Relaxed surfaces of Sr2NiNbO6 (Fm-3m)

Miller indices refer to the conventional cell with roughly a = 7.8 Å. A slab's termination, or an adsorbate's site, needn't be the most stable one. Unless it was free, the lattice is the bulk crystal's, which may come from another functional.

A (100) slab (4 Nb, 4 Ni, 24 O and 8 Sr atoms, net moment 0.2 μB), relaxed in r2SCAN with the first 20 atoms held:
40
Lattice="5.5332 0 0 0 5.5332 0 0 0 29.1073" pbc="T T F"
O 0 0 11.639
Sr 2.767 0 11.626
Sr 0 2.767 11.626
O 2.767 2.767 11.613
Ni 0 0 13.582
O 1.374 1.374 13.582
O 4.159 1.374 13.582
Nb 2.767 2.767 13.582
O 1.374 4.159 13.582
O 4.159 4.159 13.582
O 0 0 15.525
Sr 2.767 0 15.539
Sr 0 2.767 15.539
O 2.767 2.767 15.552
Nb 0 0 17.495
O 1.393 1.393 17.495
O 4.14 1.393 17.495
Ni 2.767 2.767 17.495
O 1.393 4.14 17.495
O 4.14 4.14 17.495
O 0 0 7.668
O 2.767 2.767 7.748
Sr 2.767 0 7.929
Sr 0 2.767 7.929
Ni 2.767 2.767 9.643
Nb 0 0 9.658
O 1.386 1.386 9.658
O 4.147 1.386 9.658
O 1.386 4.147 9.658
O 4.147 4.147 9.658
O 0 0 19.446
O 2.767 2.767 19.521
Sr 2.767 0 19.584
Sr 0 2.767 19.584
Ni 0 0 21.407
O 1.372 1.372 21.438
O 4.162 1.372 21.438
Nb 2.767 2.767 21.375
O 1.372 4.162 21.438
O 4.162 4.162 21.438

A (110) slab (4 Nb, 4 Ni, 24 O and 8 Sr atoms), relaxed in r2SCAN with the first 16 atoms held:
40
Lattice="5.5332 0 0 0 7.8251 0 0 0 26.4853" pbc="T T F"
Ni 0 0 11.859
O 0 1.943 11.859
Sr 2.767 1.956 11.859
Nb 0 3.913 11.859
O 0 5.882 11.859
Sr 2.767 5.869 11.859
O 1.374 0 13.233
O 4.159 0 13.233
O 1.393 3.913 13.252
O 4.14 3.913 13.252
Nb 2.767 0 14.626
Sr 0 1.956 14.626
O 2.767 1.97 14.626
Ni 2.767 3.913 14.626
Sr 0 5.869 14.626
O 2.767 5.855 14.626
O 4.382 0 8.016
O 4.234 3.913 8.033
O 2.538 1.927 8.954
O 2.538 5.898 8.954
Nb 2.894 0 9.086
Sr 5.468 2.04 9.079
Ni 2.828 3.913 9.094
Sr 5.468 5.785 9.079
O 1.273 3.913 10.324
O 1.162 0 10.355
O 3.911 0 10.623
O 4.009 3.913 10.599
O 1.243 0 15.886
O 1.144 3.913 15.862
O 3.928 3.913 16.131
O 4.039 0 16.161
Ni 0.062 0 17.391
Sr 2.701 1.873 17.406
Nb 0.127 3.913 17.399
Sr 2.701 5.953 17.406
O 5.305 1.985 17.531
O 5.305 5.84 17.531
O 1.468 0 18.452
O 1.614 3.913 18.47

A (211) slab (8 Nb, 8 Ni, 48 O and 16 Sr atoms), relaxed in r2SCAN with the first 24 atoms held:
80
Lattice="5.5332 0 0 0 13.5535 0 0 0 28.1893" pbc="T T F"
O 1.393 5.64 12.503
O 4.14 5.64 12.503
O 1.374 12.432 12.492
O 4.159 12.432 12.492
O 0 1.122 13.285
Sr 2.767 1.129 13.296
Ni 2.767 4.518 13.296
O 0 7.914 13.307
Sr 2.767 7.906 13.296
Nb 2.767 11.295 13.296
O 1.393 3.396 14.089
O 4.14 3.396 14.089
O 1.374 10.157 14.1
O 4.159 10.157 14.1
Nb 0 2.259 14.893
Sr 0 5.647 14.893
O 2.767 5.64 14.882
Ni 0 9.036 14.893
Sr 0 12.424 14.893
O 2.767 12.432 14.904
O 1.393 1.122 15.697
O 4.14 1.122 15.697
O 1.374 7.914 15.686
O 4.159 7.914 15.686
O 0.038 12.408 7.224
O 0.002 5.502 7.293
Sr 0.027 1.027 8.496
Sr 5.477 7.686 8.5
Nb 5.466 11.183 8.547
O 2.757 0.861 8.622
Ni 0.008 4.457 8.602
O 2.821 7.622 8.704
O 3.897 10.274 8.907
O 1.229 9.924 9.002
O 1.391 3.318 9.227
O 4.203 3.267 9.227
Nb 2.777 2.164 9.954
Ni 2.748 8.936 9.971
O 0.021 12.356 10
O 5.507 5.647 10.088
Sr 2.759 5.599 10.165
Sr 2.762 12.429 10.25
O 1.35 1.108 10.916
O 4.166 1.081 10.924
O 1.434 7.87 10.945
O 4.239 8.001 10.883
O 2.735 10.215 11.583
Sr 0.004 3.306 11.711
O 2.774 3.419 11.742
Nb 0.008 6.778 11.711
Ni 0 13.546 11.707
Sr 0.021 10.098 11.784
Sr 2.788 3.455 16.405
O 0.007 10.134 16.448
Ni 2.766 0.007 16.482
Nb 2.775 6.776 16.479
Sr 2.77 10.248 16.478
O 5.502 3.338 16.606
O 4.201 5.684 17.244
O 1.473 5.552 17.307
O 4.117 12.445 17.274
O 1.4 12.472 17.265
Sr 5.529 1.124 17.939
Sr 5.526 7.954 18.024
O 2.74 7.907 18.102
O 2.787 1.197 18.189
Ni 5.514 4.617 18.219
Nb 0.01 11.389 18.236
O 4.157 10.235 18.962
O 1.436 10.287 18.962
O 3.994 3.631 19.186
O 1.129 3.278 19.283
O 0.054 5.931 19.486
Nb 2.699 2.37 19.642
Ni 2.774 9.097 19.587
O 5.524 12.693 19.567
Sr 2.71 5.868 19.69
Sr 2.794 12.527 19.693
O 2.769 8.052 20.897
O 2.805 1.146 20.965

A (210) slab (6 Nb, 6 Ni, 36 O and 12 Sr atoms), relaxed in r2SCAN with the first 24 atoms held:
60
Lattice="7.8251 0 0 3.9126 8.7488 0 0 0 25.8985" pbc="T T F"
Sr 1.956 0.875 11.2
Sr 5.869 0.875 11.2
O 7.825 5.237 11.194
O 3.913 5.261 11.205
O 3.913 2.619 12.086
O 7.825 2.631 12.062
Ni 3.913 6.999 12.074
O 5.855 6.999 12.074
Nb 7.825 6.999 12.074
O 9.795 6.999 12.074
Sr 1.956 4.374 12.949
Sr 5.869 4.374 12.949
O 3.913 8.737 12.943
O 3.913 0.012 12.955
O 1.97 1.75 13.824
Ni 3.913 1.75 13.824
O 5.855 1.75 13.824
Nb 7.825 1.75 13.824
O 3.913 6.13 13.812
O 7.825 6.118 13.836
O 3.913 3.488 14.693
O 7.825 3.511 14.705
Sr 5.869 7.874 14.699
Sr 9.781 7.874 14.699
O 7.095 0.827 6.928
O 8.71 7.673 7.682
Sr 5.97 2.852 7.84
O 5.913 8.52 8.32
Nb 0.177 0.227 8.359
O 4.112 4.456 8.61
Ni 7.768 8.725 8.613
O 7.608 4.391 8.712
Sr 9.61 5.821 9.168
O 4.208 1.697 9.318
Sr 5.831 6.053 9.548
O 3.462 7.61 9.456
O 7.751 1.628 9.551
O 1.952 3.43 10.282
Nb 3.879 3.513 10.258
Ni 7.789 3.51 10.332
O 7.747 7.923 10.346
O 5.9 3.466 10.439
O 9.75 5.283 15.46
O 7.904 0.827 15.552
Nb 3.946 5.236 15.641
Ni 7.861 5.239 15.567
O 5.873 5.319 15.616
O 7.898 7.122 16.348
O 4.362 1.139 16.442
Sr 1.994 2.696 16.35
O 3.616 7.052 16.58
Sr 6.039 2.928 16.729
O 8.042 4.357 17.187
Ni 0.056 0.023 17.286
O 3.713 4.293 17.289
Nb 7.647 8.522 17.54
O 1.911 0.23 17.58
Sr 9.679 5.897 18.058
O 6.937 1.075 18.215
O 8.554 7.922 18.97
